Relaxed structures: Imm2 Cu2SnTe3(010) on Pm-3m RbCaF3(110)

3 cells of Cu2SnTe3(010) on 3 of RbCaF3(110), with [10-1] along [1-11]; the film is strained by +3.9% and +2.0% in the plane and −2.2% along its normal. The learned potential PET-MAD placed the film on the substrate, for up to three pairs of terminations. DFT then relaxed up to 6 Å on each side of the interface, with the rest of the substrate held and the rest of the film rigid, and the same atoms of each slab alone.

The interface (18 Ca, 12 Cu, 54 F, 18 Rb, 6 Sn and 18 Te atoms), relaxed in r2SCAN+rVV10:
126
Lattice="4.4376 6.2758 0 -8.8753 6.2758 0 0 0 44.8" pbc="T T F"
F -2.216 1.978 7.024
F -6.654 8.254 7.024
F -2.216 8.254 7.024
F -4.434 5.999 7.923
F 0.004 5.999 7.923
F -4.434 12.275 7.923
Ca -6.652 6.368 8.047
Ca -2.214 6.368 8.047
Ca 2.224 6.368 8.047
Rb 0.003 3.101 8.13
Rb -4.435 9.377 8.13
Rb 0.003 9.377 8.13
F -2.219 4.557 9.411
F 2.219 4.557 9.411
F -2.219 10.833 9.411
F -6.662 7.575 9.858
F -2.224 7.575 9.858
F 2.213 7.575 9.858
Ca -2.217 3.124 11.148
Ca -6.654 9.4 11.148
Ca -2.217 9.4 11.148
F -4.436 3.17 11.17
F 0.002 3.17 11.17
Rb -4.436 6.248 11.241
Rb 0.001 6.248 11.241
F -4.436 9.446 11.17
Rb -4.437 12.524 11.241
F -2.219 1.569 12.739
F -6.656 4.707 12.739
F -2.219 4.707 12.739
F 2.219 4.707 12.739
F -6.656 7.845 12.739
F -2.219 7.845 12.739
F 0 0 14.308
Rb -4.438 3.138 14.308
Rb 0 3.138 14.308
Ca -6.656 6.276 14.308
F -4.438 6.276 14.308
Ca -2.219 6.276 14.308
F 0 6.276 14.308
Ca 2.219 6.276 14.308
Rb -4.438 9.414 14.308
F -2.219 1.569 15.877
F -6.657 4.707 15.877
F -2.219 4.707 15.877
F 2.219 4.707 15.877
F -6.656 7.845 15.877
F -2.219 7.845 15.877
Rb 0 0 17.446
F -4.438 3.138 17.446
Ca -2.219 3.138 17.446
F 0 3.138 17.446
Ca 2.219 3.138 17.446
Rb -4.438 6.276 17.446
Rb 0 6.276 17.446
F -4.438 9.414 17.446
Ca -2.219 9.414 17.446
F -2.219 1.569 19.015
F -6.656 4.707 19.015
F -2.219 4.707 19.015
F 2.219 4.707 19.015
F -6.656 7.845 19.015
F -2.219 7.845 19.015
Rb -4.421 3.128 20.527
Rb 0.04 3.114 20.539
F 0.003 6.279 20.545
Rb -4.501 9.351 20.484
F 0 0.105 20.588
Ca -6.657 6.246 20.616
F -4.431 6.266 20.616
Ca -2.215 6.27 20.59
Ca 2.224 6.268 20.579
F -2.314 10.586 21.736
F 2.26 4.457 21.877
F -2.176 4.583 22.069
F -6.599 7.749 22.295
F 2.141 7.748 22.285
F -2.161 7.622 22.39
Rb -0.051 0.138 23.535
Rb 0.018 6.099 23.482
F 0.007 3.013 23.57
F -4.435 3.191 23.57
Ca -2.228 9.503 23.614
Ca -2.227 3.176 23.728
Ca 2.275 3.263 23.729
Rb -4.332 6.227 23.676
F -4.407 9.1 23.816
F -6.761 5.242 24.352
F 2.282 5.243 24.589
F -1.965 4.824 25.166
Te 0.924 3.165 26.875
Te -0.395 7.436 26.87
Cu -0.987 4.923 26.974
Te -6.135 5.394 26.952
Cu -2.005 9.243 27.548
Cu -7.94 7.029 27.565
Sn 2.471 3.692 29.113
Te -2.312 4.39 29.083
Te 3.487 6.387 29.096
Te -3.879 8.562 29.114
Sn 1.072 7.972 29.153
Sn -4.793 5.829 29.292
Cu 0.434 0.632 31.246
Cu -1.003 4.819 31.276
Cu -2.492 9.016 31.27
Te 1.007 3.167 31.419
Te -0.467 7.375 31.403
Te -6.408 5.285 31.473
Te -2.683 4.234 33.154
Te 3.234 6.326 33.154
Te -4.163 8.418 33.154
Cu -4.707 5.874 33.284
Cu 1.209 7.966 33.284
Cu -6.187 10.057 33.284
Sn 0.306 0.59 35.44
Te 1.289 3.29 35.431
Sn -1.173 4.774 35.44
Te -6.107 5.381 35.431
Te -0.191 7.474 35.431
Sn -2.653 8.958 35.44
Cu -4.261 6.048 37.031
Cu 1.656 8.14 37.031
Cu -5.74 10.232 37.031
Te -2.584 4.285 37.742
Te 3.333 6.377 37.742
Te -4.063 8.469 37.742

The strained slab of Imm2 Cu2SnTe3(010) alone (12 Cu, 6 Sn and 18 Te atoms), relaxed in r2SCAN+rVV10:
36
Lattice="4.4376 6.2758 0 -8.8753 6.2758 0 0 0 24" pbc="T T F"
Te 1.127 3.214 6.573
Te -6.269 5.306 6.573
Te -0.352 7.398 6.572
Cu -0.534 4.981 7.258
Cu -7.93 7.072 7.258
Cu -2.013 9.164 7.258
Te -2.382 4.337 8.845
Te 3.534 6.428 8.845
Te -3.862 8.52 8.845
Sn 2.541 3.723 8.875
Sn -4.856 5.816 8.875
Sn 1.061 7.907 8.874
Cu -1.002 4.82 10.995
Cu -8.398 6.911 10.995
Cu -2.481 9.003 10.995
Te 1.02 3.18 11.145
Te -6.376 5.272 11.144
Te -0.459 7.364 11.144
Te -2.67 4.229 12.878
Te 3.247 6.321 12.878
Te -4.149 8.413 12.878
Cu -4.694 5.868 13.008
Cu 1.223 7.96 13.008
Cu -6.173 10.052 13.008
Sn 0.32 0.584 15.163
Te 1.302 3.284 15.155
Sn -1.16 4.768 15.163
Te -6.094 5.376 15.155
Te -0.177 7.468 15.155
Sn -2.639 8.952 15.163
Cu -4.247 6.042 16.755
Cu 1.67 8.134 16.755
Cu -5.726 10.226 16.755
Te -2.57 4.279 17.466
Te 3.347 6.371 17.466
Te -4.049 8.463 17.466
